Relaxed structures from a DFT study of the etch step (*O)Si(CH3)3 + HF(g) → *OH + SiF(CH3)3(g) (HF breaking the last Si-O back bond) on α-cristobalite SiO2(101) with 2.4 OSiMe3 and 2.4 OH per nm²

They can include metastable forms and reference structures, such as a clean host or a free molecule. Learned potentials proposed many of the starting structures, and made any amorphous part.

A slab (C12FH49O64Si36), relaxed in r2SCAN+rVV10 with the first 40 atoms held:
162
Lattice="12.8567 0 0 -2.0524 12.6918 0 0 0 27.5" pbc="T T F"
H 7.08 2.814 6
H 3.353 5.987 6
H -0.375 9.16 6
H 8.755 12.333 6
H 1.73 0.184 6.474
H 10.859 3.357 6.474
H 7.132 6.53 6.474
H 3.405 9.703 6.474
O 5.86 1.102 7.332
O 2.133 4.275 7.332
O 11.262 7.448 7.332
O 7.535 10.621 7.332
Si 6.589 2.542 7.355
Si 2.862 5.715 7.355
Si -0.866 8.888 7.355
Si 8.264 12.061 7.355
Si 2.254 0.295 7.843
O 9.267 0.518 7.773
Si 11.383 3.467 7.843
O 5.539 3.691 7.773
Si 7.656 6.64 7.843
O 1.812 6.864 7.773
Si 3.929 9.813 7.843
O 10.941 10.037 7.773
O 0 2.816 7.898
O 9.129 5.989 7.898
O 5.402 9.162 7.898
O 1.675 12.335 7.898
Si 5.232 0.017 8.345
O 2.383 1.84 8.29
Si 1.505 3.19 8.345
O 11.512 5.013 8.29
Si 10.634 6.363 8.345
O 7.785 8.186 8.29
Si 6.907 9.536 8.345
O 4.058 11.358 8.29
O 7.806 2.577 8.414
O 4.078 5.75 8.414
O 0.351 8.923 8.414
O 9.481 12.096 8.414
Si 9.101 1.721 8.835
Si 5.377 4.888 8.846
Si 1.652 8.068 8.845
Si 10.779 11.24 8.844
O 10.408 2.672 8.867
O 6.679 5.848 8.867
O 2.956 9.021 8.864
O -0.773 12.193 8.866
O 5.286 0.651 9.83
O 1.524 3.824 9.837
O 10.645 6.987 9.841
O 6.925 10.151 9.846
O 8.876 1.104 10.304
O 5.2 4.246 10.316
O 1.472 7.488 10.337
O 10.591 10.648 10.334
Si 4.898 0.215 11.333
O 0.495 1.902 11.264
Si 1.126 3.386 11.34
O 9.581 5.091 11.295
Si 10.254 6.553 11.346
O 2.231 11.414 11.275
O 5.925 8.266 11.357
Si 6.536 9.755 11.365
O 11.124 0.541 11.574
Si 9.64 1.158 11.72
O 3.681 6.978 11.72
O -0.043 10.157 11.698
O 7.394 3.693 11.751
Si 5.893 4.29 11.777
Si 2.173 7.537 11.795
Si -1.55 10.708 11.781
O 3.767 1.211 11.916
O 0.027 4.388 11.974
O 9.167 7.581 11.972
O 5.464 10.789 11.978
Si 12.556 0.889 12.242
O 6.188 0.311 12.296
O 9.777 2.675 12.258
O 2.423 3.438 12.295
Si 8.884 4.025 12.299
O 5.986 5.816 12.291
O 11.566 6.618 12.28
Si 5.163 7.208 12.319
O 7.859 9.839 12.299
Si 1.433 10.446 12.302
O 2.201 9.034 12.402
O -1.51 12.211 12.379
O 8.798 0.286 12.773
Si 3.638 2.528 12.847
O 4.996 3.405 12.785
O 1.317 6.58 12.764
Si 9.077 8.937 12.834
O 10.452 9.766 12.779
Si -0.059 5.743 12.858
Si 5.37 12.132 12.877
O 12.395 1.493 13.737
H 11.959 2.345 13.831
O 8.916 4.519 13.833
O 5.09 7.746 13.844
O 1.382 11.093 13.79
H 1.064 11.998 13.874
H 8.296 5.187 14.162
O 3.339 2.041 14.353
O -0.297 5.393 14.408
H 5.704 7.313 14.449
O 8.791 8.529 14.401
O 5.164 11.807 14.433
H 0.216 8.367 14.513
H 7.377 2.177 14.572
H 8.813 11.681 14.624
H 8.024 7.295 14.658
H 11.321 8.326 14.694
H 5.667 1.816 14.807
F 7.458 6.526 14.907
H 3.416 5.096 14.977
H 10.38 11.003 15.084
C -0.597 8.125 15.204
C 6.644 1.782 15.282
H 6.143 9.846 15.347
H 0.684 3.514 15.363
C 9.347 11.141 15.411
H 4.917 4.32 15.491
C 3.862 4.453 15.742
Si 7.144 0.067 15.798
Si 3.025 2.789 15.815
Si -0.405 6.357 15.766
Si 8.583 9.497 15.797
H 9.534 0.687 15.9
H 0.776 1.838 15.904
H -0.501 8.82 16.041
H 6.638 2.464 16.136
C 1.185 2.839 16.056
H 10.101 5.695 16.173
H 2.002 6.708 16.197
C 6.765 9.46 16.155
H 9.361 11.781 16.294
H 6.465 8.428 16.358
H 2.931 11.767 16.436
C 8.806 0.291 16.612
H 3.804 4.983 16.695
C 11.037 5.637 16.731
C 1.159 6.32 16.772
H 11.243 4.577 16.908
C 3.906 11.863 16.915
H 0.94 3.15 17.075
H 1.42 5.332 17.144
H 6.545 10.03 17.059
H 4.279 10.853 17.097
H 7.169 12.086 17.067
H 3.321 0.735 17.16
H 4.789 1.712 17.227
C 3.703 1.758 17.205
H 10.5 8.623 17.153
C 9.416 8.67 17.233
H 8.689 1.039 17.402
H 9.036 7.657 17.374
H 1.024 6.978 17.636
H 10.899 6.119 17.7
H 3.771 12.356 17.879
H 9.17 9.238 18.136
H 3.365 2.188 18.152

A slab (C12FH49O64Si36), relaxed in r2SCAN+rVV10 with the first 40 atoms held:
162
Lattice="12.8567 0 0 -2.0524 12.6918 0 0 0 27.5" pbc="T T F"
H 7.08 2.814 6
H 3.353 5.987 6
H -0.375 9.16 6
H 8.755 12.333 6
H 1.73 0.184 6.474
H 10.859 3.357 6.474
H 7.132 6.53 6.474
H 3.405 9.703 6.474
O 5.86 1.102 7.332
O 2.133 4.275 7.332
O 11.262 7.448 7.332
O 7.535 10.621 7.332
Si 6.589 2.542 7.355
Si 2.862 5.715 7.355
Si -0.866 8.888 7.355
Si 8.264 12.061 7.355
Si 2.254 0.295 7.843
O 9.267 0.518 7.773
Si 11.383 3.467 7.843
O 5.539 3.691 7.773
Si 7.656 6.64 7.843
O 1.812 6.864 7.773
Si 3.929 9.813 7.843
O 10.941 10.037 7.773
O 0 2.816 7.898
O 9.129 5.989 7.898
O 5.402 9.162 7.898
O 1.675 12.335 7.898
Si 5.232 0.017 8.345
O 2.383 1.84 8.29
Si 1.505 3.19 8.345
O 11.512 5.013 8.29
Si 10.634 6.363 8.345
O 7.785 8.186 8.29
Si 6.907 9.536 8.345
O 4.058 11.358 8.29
O 7.806 2.577 8.414
O 4.078 5.75 8.414
O 0.351 8.923 8.414
O 9.481 12.096 8.414
Si 9.101 1.72 8.834
Si 1.65 8.069 8.841
Si 10.78 11.239 8.845
O 10.408 2.67 8.867
Si 5.38 4.89 8.852
O 6.68 5.849 8.864
O 2.956 9.018 8.865
O -0.773 12.193 8.866
O 5.276 0.65 9.83
O 1.525 3.817 9.84
O 10.652 6.98 9.843
O 6.924 10.159 9.843
O 8.871 1.086 10.295
O 5.224 4.283 10.339
O 1.441 7.494 10.332
O 10.603 10.639 10.333
Si 4.91 0.184 11.329
O 0.514 1.876 11.261
Si 1.143 3.361 11.343
O 9.646 5.054 11.303
O 5.972 8.215 11.308
O 2.252 11.379 11.259
Si 10.289 6.529 11.352
Si 6.563 9.714 11.354
O 11.137 0.521 11.547
O 3.686 6.973 11.628
Si 9.647 1.119 11.706
O -0.03 10.139 11.702
O 7.413 3.757 11.787
Si 5.898 4.312 11.813
Si 2.176 7.516 11.769
Si -1.542 10.685 11.783
O 3.783 1.158 11.951
O 0.05 4.355 11.998
O 9.194 7.538 11.991
O 5.465 10.699 12.017
Si 12.562 0.866 12.234
O 6.222 0.264 12.261
O 9.763 2.629 12.257
O 2.451 3.402 12.282
Si 8.924 4.012 12.319
O 11.613 6.607 12.269
Si 5.141 7.225 12.29
O 7.886 9.801 12.278
Si 1.45 10.421 12.293
O 5.92 5.82 12.397
O 2.223 9.007 12.407
O -1.505 12.188 12.383
O 8.825 0.209 12.747
O 5.022 3.359 12.776
O 1.357 6.547 12.754
Si 9.094 8.899 12.844
O 10.468 9.735 12.776
Si 3.659 2.496 12.856
Si -0.028 5.721 12.865
Si 5.386 12.08 12.865
O 12.385 1.472 13.726
H 11.93 2.315 13.816
O 5.039 7.839 13.787
O 1.426 11.068 13.782
O 9.022 4.478 13.851
H 4.586 8.681 13.89
H 1.102 11.97 13.875
H 8.431 5.145 14.243
O 3.361 2.032 14.368
O -0.265 5.389 14.417
O 8.797 8.506 14.403
O 5.149 11.77 14.421
H 7.453 2.118 14.536
H 0.219 8.353 14.534
H 8.072 7.173 14.72
H 11.322 8.307 14.703
H 8.823 11.643 14.669
H 5.726 1.845 14.772
H 3.325 5.122 14.892
F 7.649 6.367 15.044
H 10.381 10.954 15.138
C 6.7 1.767 15.249
C -0.598 8.108 15.22
H 0.673 3.466 15.365
H 4.868 4.416 15.372
H 6.178 9.984 15.397
C 9.345 11.093 15.457
C 3.817 4.513 15.656
Si 7.117 0.038 15.787
Si 3.04 2.827 15.805
Si -0.407 6.34 15.78
Si 8.57 9.443 15.808
H 0.825 1.798 15.915
H 9.52 0.581 15.984
H 6.726 2.461 16.092
C 1.201 2.813 16.06
H 6.4 8.369 16.074
H -0.514 8.804 16.058
C 6.744 9.405 16.125
H 10.092 5.676 16.165
H 1.99 6.712 16.269
H 9.353 11.724 16.346
H 2.853 11.797 16.348
H 3.776 5.068 16.595
C 8.757 0.182 16.656
C 11.028 5.604 16.721
C 1.137 6.307 16.816
H 11.233 4.54 16.877
C 3.815 11.867 16.858
H 0.949 3.12 17.078
H 6.514 9.784 17.123
H 4.158 10.848 17.053
H 7.073 11.944 17.084
C 3.775 1.883 17.229
H 4.862 1.858 17.221
H 1.402 5.315 17.179
H 10.466 8.524 17.158
C 9.385 8.598 17.244
H 3.41 0.854 17.256
H 8.978 7.596 17.388
H 8.638 0.9 17.473
H 10.89 6.066 17.7
H 0.973 6.947 17.688
H 3.662 12.362 17.818
H 9.158 9.176 18.145
H 3.458 2.365 18.158

A slab (C12FH49O64Si36), relaxed in r2SCAN+rVV10 with the first 40 atoms held:
162
Lattice="12.8567 0 0 -2.0524 12.6918 0 0 0 27.5" pbc="T T F"
H 7.08 2.814 6
H 3.353 5.987 6
H -0.375 9.16 6
H 8.755 12.333 6
H 1.73 0.184 6.474
H 10.859 3.357 6.474
H 7.132 6.53 6.474
H 3.405 9.703 6.474
O 5.86 1.102 7.332
O 2.133 4.275 7.332
O 11.262 7.448 7.332
O 7.535 10.621 7.332
Si 6.589 2.542 7.355
Si 2.862 5.715 7.355
Si -0.866 8.888 7.355
Si 8.264 12.061 7.355
Si 2.254 0.295 7.843
O 9.267 0.518 7.773
Si 11.383 3.467 7.843
O 5.539 3.691 7.773
Si 7.656 6.64 7.843
O 1.812 6.864 7.773
Si 3.929 9.813 7.843
O 10.941 10.037 7.773
O 0 2.816 7.898
O 9.129 5.989 7.898
O 5.402 9.162 7.898
O 1.675 12.335 7.898
Si 5.232 0.017 8.345
O 2.383 1.84 8.29
Si 1.505 3.19 8.345
O 11.512 5.013 8.29
Si 10.634 6.363 8.345
O 7.785 8.186 8.29
Si 6.907 9.536 8.345
O 4.058 11.358 8.29
O 7.806 2.577 8.414
O 4.078 5.75 8.414
O 0.351 8.923 8.414
O 9.481 12.096 8.414
Si 9.104 1.723 8.833
Si 5.377 4.892 8.848
Si 1.649 8.069 8.84
O 10.41 2.673 8.866
O 6.681 5.846 8.866
O 2.957 9.017 8.865
Si 10.776 11.235 8.852
O -0.774 12.187 8.868
O 5.278 0.628 9.838
O 1.533 3.814 9.842
O 10.684 7.001 9.827
O 6.932 10.156 9.845
O 8.882 1.119 10.306
O 5.183 4.299 10.337
O 1.432 7.489 10.326
O 10.573 10.637 10.345
O 9.544 5.129 11.237
Si 4.811 0.212 11.326
O 0.444 1.922 11.266
Si 1.099 3.397 11.342
Si 10.235 6.588 11.32
O 5.853 8.264 11.282
Si 6.488 9.748 11.343
O 2.075 11.439 11.26
O 11.078 0.572 11.679
O 3.621 6.951 11.701
Si 9.589 1.185 11.751
O 3.713 1.271 11.849
O 7.352 3.767 11.775
Si 5.844 4.341 11.812
Si 2.124 7.542 11.782
O -0.137 10.096 11.805
Si -1.625 10.711 11.818
O -0.003 4.423 11.931
O 9.162 7.665 11.864
O 5.387 10.777 11.926
O 6.07 0.258 12.332
Si 12.539 0.918 12.285
O 9.702 2.709 12.287
O 2.368 3.451 12.337
Si 8.858 4.086 12.271
O 11.505 6.621 12.309
Si 5.094 7.249 12.291
O 7.75 9.806 12.349
Si 1.365 10.437 12.32
O 5.913 5.86 12.379
O 2.197 9.051 12.367
O -1.535 12.227 12.37
O 8.689 0.305 12.745
Si 3.604 2.538 12.847
O 4.954 3.43 12.797
O 1.252 6.623 12.769
Si -0.104 5.749 12.857
Si 8.978 8.906 12.88
O 10.315 9.853 12.866
Si 5.293 12.105 12.855
O 12.467 1.53 13.78
O 8.928 4.659 13.785
O 5.056 7.839 13.802
O 1.393 11.049 13.819
H 12.087 2.404 13.908
H 4.685 8.715 13.948
H 8.396 5.428 14.01
H 0.979 11.902 13.984
O 3.359 1.993 14.336
O -0.315 5.36 14.401
O 8.731 8.374 14.364
O 5.136 11.719 14.406
H -0.056 8.435 14.493
H 10.55 10.587 14.492
H 7.626 2.178 14.647
H 11.105 8.093 14.855
H 5.95 1.734 14.974
H 9.893 0.435 15.232
H 6.767 6.098 15.222
H 3.817 4.921 15.266
C -0.741 8.056 15.258
H 6.425 9.925 15.29
F 10.598 11.063 15.297
C 6.963 1.708 15.378
H 0.883 3.56 15.437
H 2.191 6.758 15.617
H 5.195 3.945 15.771
Si -0.238 6.337 15.759
Si 5.471 12.66 15.753
Si 3.136 2.604 15.872
Si 8.049 8.126 15.863
C 4.147 4.167 15.985
H 8.286 5.614 16.029
C 7.486 6.355 16.007
C 9.355 0.02 16.087
H 0.794 1.907 16.051
C 1.32 2.86 16.15
H -0.692 8.752 16.099
C 6.567 9.22 16.108
H 5.655 8.627 16.2
H 6.989 2.328 16.278
H 7.745 11.742 16.312
C 1.503 6.439 16.404
H 10.469 5.474 16.623
H 1.865 5.498 16.813
H 3.293 0.353 16.867
H 9.549 0.677 16.94
H 3.472 11.738 16.862
H 4.094 4.616 16.98
C 11.494 5.523 16.995
H 6.943 6.262 16.953
H 9.68 9.549 17.037
H 6.69 9.796 17.026
H 4.808 1.233 17.097
C 3.725 1.333 17.088
H 1.142 3.242 17.159
H 11.829 4.497 17.169
H 1.545 7.191 17.198
H 10.16 7.855 17.162
C 9.307 8.531 17.167
C 4.511 11.9 17.153
H 4.926 10.934 17.439
H 11.487 6.041 17.956
H 4.517 12.542 18.037
H 3.405 1.609 18.096
H 8.831 8.463 18.149

A slab (C12FH49O64Si36), relaxed in r2SCAN+rVV10 with the first 40 atoms held:
162
Lattice="12.8567 0 0 -2.0524 12.6918 0 0 0 27.5" pbc="T T F"
H 7.08 2.814 6
H 3.353 5.987 6
H -0.375 9.16 6
H 8.755 12.333 6
H 1.73 0.184 6.474
H 10.859 3.357 6.474
H 7.132 6.53 6.474
H 3.405 9.703 6.474
O 5.86 1.102 7.332
O 2.133 4.275 7.332
O 11.262 7.448 7.332
O 7.535 10.621 7.332
Si 6.589 2.542 7.355
Si 2.862 5.715 7.355
Si -0.866 8.888 7.355
Si 8.264 12.061 7.355
Si 2.254 0.295 7.843
O 9.267 0.518 7.773
Si 11.383 3.467 7.843
O 5.539 3.691 7.773
Si 7.656 6.64 7.843
O 1.812 6.864 7.773
Si 3.929 9.813 7.843
O 10.941 10.037 7.773
O 0 2.816 7.898
O 9.129 5.989 7.898
O 5.402 9.162 7.898
O 1.675 12.335 7.898
Si 5.232 0.017 8.345
O 2.383 1.84 8.29
Si 1.505 3.19 8.345
O 11.512 5.013 8.29
Si 10.634 6.363 8.345
O 7.785 8.186 8.29
Si 6.907 9.536 8.345
O 4.058 11.358 8.29
O 7.806 2.577 8.414
O 4.078 5.75 8.414
O 0.351 8.923 8.414
O 9.481 12.096 8.414
Si 9.102 1.724 8.839
Si 5.376 4.891 8.849
Si 1.647 8.068 8.842
O 10.412 2.67 8.865
O 6.682 5.844 8.865
O 2.957 9.015 8.866
Si 10.778 11.236 8.852
O -0.773 12.189 8.866
O 5.276 0.638 9.835
O 1.554 3.799 9.844
O 10.69 6.983 9.836
O 6.924 10.155 9.842
O 8.868 1.155 10.327
O 5.176 4.302 10.338
O 1.415 7.494 10.329
O 10.581 10.644 10.343
O 9.558 5.087 11.241
Si 4.822 0.212 11.321
O 0.451 1.905 11.274
Si 1.103 3.381 11.337
Si 10.229 6.556 11.321
O 5.837 8.258 11.282
Si 6.483 9.738 11.339
O 2.107 11.43 11.255
O 11.06 0.611 11.672
O 3.597 6.943 11.691
Si 9.567 1.202 11.779
O 7.334 3.777 11.784
Si 5.826 4.347 11.818
Si 2.104 7.541 11.787
O -0.122 10.122 11.8
Si -1.63 10.692 11.827
O 3.711 1.249 11.862
O -0.002 4.427 11.878
O 9.122 7.603 11.855
O 5.386 10.769 11.926
O 6.087 0.27 12.319
Si 12.525 0.91 12.286
Si 8.83 4.101 12.304
O 11.481 6.593 12.338
Si 5.066 7.251 12.291
O 7.759 9.794 12.325
Si 1.377 10.444 12.317
O 9.646 2.707 12.38
O 2.353 3.43 12.358
O 5.883 5.862 12.39
O 2.19 9.047 12.38
O -1.578 12.207 12.395
O 8.697 0.28 12.765
O 4.939 3.421 12.793
Si -0.108 5.722 12.843
O 1.227 6.629 12.78
Si 8.987 8.88 12.838
O 10.336 9.771 12.811
Si 3.598 2.522 12.855
Si 5.291 12.094 12.854
O 12.445 1.517 13.786
O 8.857 4.754 13.794
O 4.995 7.856 13.794
O 1.412 11.076 13.812
H 12.063 2.391 13.912
H 8.497 5.642 13.892
H 4.597 8.723 13.919
H 1.096 11.976 13.938
O 3.367 1.969 14.348
O 8.695 8.322 14.319
O -0.294 5.236 14.363
O 5.097 11.692 14.396
H 7.494 2.081 14.62
H -0.165 8.289 14.832
H 5.78 1.746 14.866
H 10.99 7.839 14.924
H 3.612 4.98 15.11
C 6.763 1.678 15.328
H 0.806 3.421 15.422
H 6.231 9.925 15.415
C -0.917 7.789 15.453
H 9.213 11.154 15.503
H 9.675 0.338 15.631
H 5.077 4.119 15.581
C 4.03 4.285 15.844
Si -0.366 6.052 15.816
Si 5.189 12.628 15.781
Si 3.128 2.655 15.856
H 2.019 6.68 15.933
Si 8.422 8.848 15.873
H 0.859 1.766 16.025
H 6.045 8.275 16.013
H 10.549 10.103 15.951
C 1.298 2.76 16.135
C 6.622 9.195 16.123
H 6.783 2.329 16.206
C 9.505 10.333 16.163
C 8.985 0.034 16.422
H 10.362 4.926 16.359
H -0.999 8.366 16.376
C 1.302 6.221 16.619
H 8.32 6.528 16.573
H 3.061 11.673 16.586
H 4.003 4.778 16.818
C 11.33 5.034 16.853
H 7.293 11.794 16.852
H 11.742 4.029 16.973
H 1.722 5.285 16.975
C 8.809 7.411 17.003
C 4.072 11.76 16.986
H 3.372 0.532 17.101
H 1.083 3.113 17.146
H 9.872 7.212 17.11
H 6.462 9.578 17.135
H 9.028 0.801 17.202
C 3.788 1.538 17.183
H 4.872 1.461 17.193
H 4.448 10.748 17.152
H 9.435 10.699 17.189
H 1.202 6.891 17.478
H 11.175 5.442 17.854
H 8.378 7.603 17.989
H 4.017 12.262 17.954
H 8.648 5.424 18.101
H 3.475 1.939 18.151
F 8.373 4.689 18.597

A slab (C9H40O64Si35), relaxed in r2SCAN+rVV10 with the first 40 atoms held:
148
Lattice="12.8567 0 0 -2.0524 12.6918 0 0 0 27.5" pbc="T T F"
H 7.08 2.814 6
H 3.353 5.987 6
H -0.375 9.16 6
H 8.755 12.333 6
H 1.73 0.184 6.474
H 10.859 3.357 6.474
H 7.132 6.53 6.474
H 3.405 9.703 6.474
O 5.86 1.102 7.332
O 2.133 4.275 7.332
O 11.262 7.448 7.332
O 7.535 10.621 7.332
Si 6.589 2.542 7.355
Si 2.862 5.715 7.355
Si -0.866 8.888 7.355
Si 8.264 12.061 7.355
Si 2.254 0.295 7.843
O 9.267 0.518 7.773
Si 11.383 3.467 7.843
O 5.539 3.691 7.773
Si 7.656 6.64 7.843
O 1.812 6.864 7.773
Si 3.929 9.813 7.843
O 10.941 10.037 7.773
O 0 2.816 7.898
O 9.129 5.989 7.898
O 5.402 9.162 7.898
O 1.675 12.335 7.898
Si 5.232 0.017 8.345
O 2.383 1.84 8.29
Si 1.505 3.19 8.345
O 11.512 5.013 8.29
Si 10.634 6.363 8.345
O 7.785 8.186 8.29
Si 6.907 9.536 8.345
O 4.058 11.358 8.29
O 7.806 2.577 8.414
O 4.078 5.75 8.414
O 0.351 8.923 8.414
O 9.481 12.096 8.414
Si 9.103 1.723 8.842
Si 1.652 8.069 8.848
O 10.41 2.672 8.866
Si 5.376 4.893 8.85
O 6.682 5.845 8.865
O 2.955 9.021 8.864
Si 10.775 11.236 8.857
O -0.774 12.187 8.865
O 5.299 0.613 9.843
O 1.516 3.795 9.847
O 10.696 6.979 9.831
O 6.929 10.179 9.823
O 8.867 1.164 10.332
O 5.159 4.334 10.349
O 1.467 7.504 10.348
O 10.543 10.674 10.356
O 5.57 8.438 11.24
Si 4.663 0.335 11.297
O 0.184 2.069 11.314
Si 0.942 3.5 11.328
O 9.3 5.268 11.261
Si 10.076 6.688 11.286
Si 6.317 9.876 11.278
O 1.794 11.63 11.259
O 3.652 1.546 11.629
O 9.029 7.869 11.622
O 5.268 11.03 11.687
Si 9.433 1.311 11.835
O -0.098 4.663 11.751
O 10.897 0.643 11.918
Si 5.723 4.47 11.86
Si 1.995 7.677 11.866
Si 11.085 10.787 11.88
O 7.198 3.827 11.956
O 3.472 7.047 12.036
O -0.291 10.153 11.964
O 9.571 2.85 12.319
O 5.848 6.022 12.319
O 2.1 9.225 12.325
O 5.807 0.306 12.442
Si 12.403 1.018 12.375
O 2.138 3.519 12.414
Si 8.715 4.222 12.356
O 11.243 6.692 12.401
Si 5.012 7.4 12.355
O 7.509 9.89 12.367
Si 1.219 10.581 12.357
O -1.668 12.328 12.369
O 8.417 0.521 12.804
Si 3.459 2.661 12.785
O 4.725 3.67 12.844
Si -0.284 5.864 12.822
O 0.981 6.873 12.822
Si 8.798 8.998 12.758
Si 5.11 12.192 12.808
O 10.099 9.949 12.857
O 5.266 8.035 13.843
O 12.464 1.61 13.882
O 8.842 4.83 13.855
O 1.33 11.197 13.852
H 12.172 2.514 14.041
H 8.684 5.77 13.996
H 4.866 8.892 14.033
H 1.149 12.134 13.982
O 3.281 1.886 14.18
O 8.483 8.244 14.173
O -0.44 5.262 14.305
O 5.037 11.524 14.272
H 7.538 8.191 14.37
H 8.08 12.032 14.669
H -0.718 8.305 14.856
H 10.562 7.659 15.31
H 8.129 1.589 15.423
H 7.863 10.422 15.363
C 7.655 11.483 15.513
C -1.246 7.707 15.605
H 1.843 6.853 15.694
Si 5.839 11.837 15.707
Si 3.285 2.087 15.83
H 1.137 3.285 15.77
H 4.099 4.421 15.796
Si -0.475 6.025 15.796
H 5.451 3.296 15.851
H 4.696 0.055 15.985
C 7.656 0.935 16.16
H 6.602 1.208 16.224
H 0.898 1.601 16.213
C 4.446 3.483 16.238
C 1.546 2.466 16.365
C 1.276 6.236 16.397
H 8.195 11.794 16.412
C 3.843 0.456 16.537
H 10.38 4.773 16.469
H 1.803 5.289 16.515
H -1.191 8.255 16.55
H 0.992 12.403 16.486
H 5.208 9.647 16.663
C 11.375 4.92 16.897
H 11.841 3.939 17.009
C 5.064 10.692 16.952
H 3.991 10.869 17.043
H 8.113 1.149 17.13
H 4.523 3.634 17.318
H 1.501 2.755 17.418
H 1.286 6.744 17.365
H 4.136 0.554 17.585
H 11.256 5.35 17.895
H 5.513 10.822 17.939

A slab (C9H40O64Si35), relaxed in r2SCAN+rVV10 with the first 40 atoms held:
148
Lattice="12.8567 0 0 -2.0524 12.6918 0 0 0 27.5" pbc="T T F"
H 7.08 2.814 6
H 3.353 5.987 6
H -0.375 9.16 6
H 8.755 12.333 6
H 1.73 0.184 6.474
H 10.859 3.357 6.474
H 7.132 6.53 6.474
H 3.405 9.703 6.474
O 5.86 1.102 7.332
O 2.133 4.275 7.332
O 11.262 7.448 7.332
O 7.535 10.621 7.332
Si 6.589 2.542 7.355
Si 2.862 5.715 7.355
Si -0.866 8.888 7.355
Si 8.264 12.061 7.355
Si 2.254 0.295 7.843
O 9.267 0.518 7.773
Si 11.383 3.467 7.843
O 5.539 3.691 7.773
Si 7.656 6.64 7.843
O 1.812 6.864 7.773
Si 3.929 9.813 7.843
O 10.941 10.037 7.773
O 0 2.816 7.898
O 9.129 5.989 7.898
O 5.402 9.162 7.898
O 1.675 12.335 7.898
Si 5.232 0.017 8.345
O 2.383 1.84 8.29
Si 1.505 3.19 8.345
O 11.512 5.013 8.29
Si 10.634 6.363 8.345
O 7.785 8.186 8.29
Si 6.907 9.536 8.345
O 4.058 11.358 8.29
O 7.806 2.577 8.414
O 4.078 5.75 8.414
O 0.351 8.923 8.414
O 9.481 12.096 8.414
Si 9.104 1.723 8.842
Si 5.376 4.893 8.85
Si 1.651 8.068 8.849
O 10.41 2.672 8.865
O 6.682 5.845 8.865
O 2.955 9.021 8.864
Si 10.775 11.236 8.858
O -0.773 12.186 8.866
O 5.299 0.613 9.843
O 1.522 3.795 9.846
O 10.699 6.979 9.831
O 6.922 10.18 9.823
O 8.87 1.164 10.332
O 5.159 4.333 10.348
O 1.465 7.503 10.348
O 10.539 10.676 10.357
O 5.566 8.441 11.244
Si 4.664 0.335 11.297
O 0.187 2.067 11.309
Si 0.943 3.499 11.324
O 9.295 5.271 11.258
Si 10.076 6.688 11.285
Si 6.314 9.879 11.281
O 1.799 11.627 11.261
O 3.651 1.545 11.627
O 9.032 7.872 11.62
O -0.099 4.662 11.738
O 5.268 11.031 11.7
Si 9.436 1.316 11.835
O 10.899 0.648 11.924
Si 5.722 4.471 11.858
Si 1.99 7.672 11.869
Si 11.084 10.788 11.88
O 7.196 3.828 11.956
O 3.469 7.045 12.038
O -0.292 10.156 11.956
O 9.572 2.856 12.317
O 5.847 6.023 12.316
O 2.093 9.22 12.329
O 5.807 0.311 12.443
Si 12.407 1.021 12.376
O 2.136 3.518 12.414
Si 8.714 4.225 12.354
O 11.241 6.687 12.403
Si 5.009 7.399 12.356
O 7.511 9.893 12.364
Si 1.217 10.579 12.356
O -1.67 12.328 12.372
O 8.417 0.529 12.803
Si 3.458 2.66 12.782
O 4.723 3.67 12.842
Si -0.287 5.854 12.819
O 0.977 6.865 12.824
Si 8.799 8.999 12.757
Si 5.11 12.2 12.814
O 10.101 9.948 12.859
O 5.264 8.03 13.845
O 12.476 1.62 13.881
O 8.838 4.835 13.852
O 1.324 11.194 13.851
H 12.205 2.532 14.033
H 8.671 5.773 13.994
H 4.856 8.882 14.04
H 1.148 12.132 13.981
O 3.284 1.885 14.177
O 8.476 8.242 14.168
O -0.446 5.227 14.291
O 5.039 11.55 14.286
H 7.53 8.193 14.363
H 8.094 12.055 14.647
H -0.817 8.256 14.979
H 10.472 7.513 15.3
H 7.877 10.441 15.334
H 8.071 1.619 15.366
C 7.675 11.502 15.491
H 1.778 6.804 15.714
C 11.499 7.591 15.66
Si 5.864 11.865 15.709
Si 3.32 2.082 15.827
H 1.157 3.248 15.812
H 5.466 3.323 15.816
H 4.096 4.429 15.787
Si -0.523 5.936 15.804
H 4.774 0.081 15.948
C 7.701 0.967 16.162
H 0.945 1.555 16.232
C 4.466 3.495 16.22
H 6.66 1.226 16.356
C 1.583 2.427 16.391
H 10.359 4.616 16.428
C 1.215 6.193 16.425
H 8.226 11.807 16.386
C 3.922 0.46 16.516
H 1.088 12.39 16.472
H 1.759 5.26 16.572
H 11.469 8.082 16.636
H 5.25 9.683 16.699
H 11.837 3.786 16.928
C 11.352 4.763 16.859
C 5.101 10.731 16.971
H 8.272 1.2 17.065
H 4.027 10.903 17.064
H 4.558 3.643 17.299
H 1.544 2.699 17.449
H 1.205 6.726 17.38
H 4.229 0.557 17.56
H 11.229 5.147 17.874
H 5.553 10.879 17.955
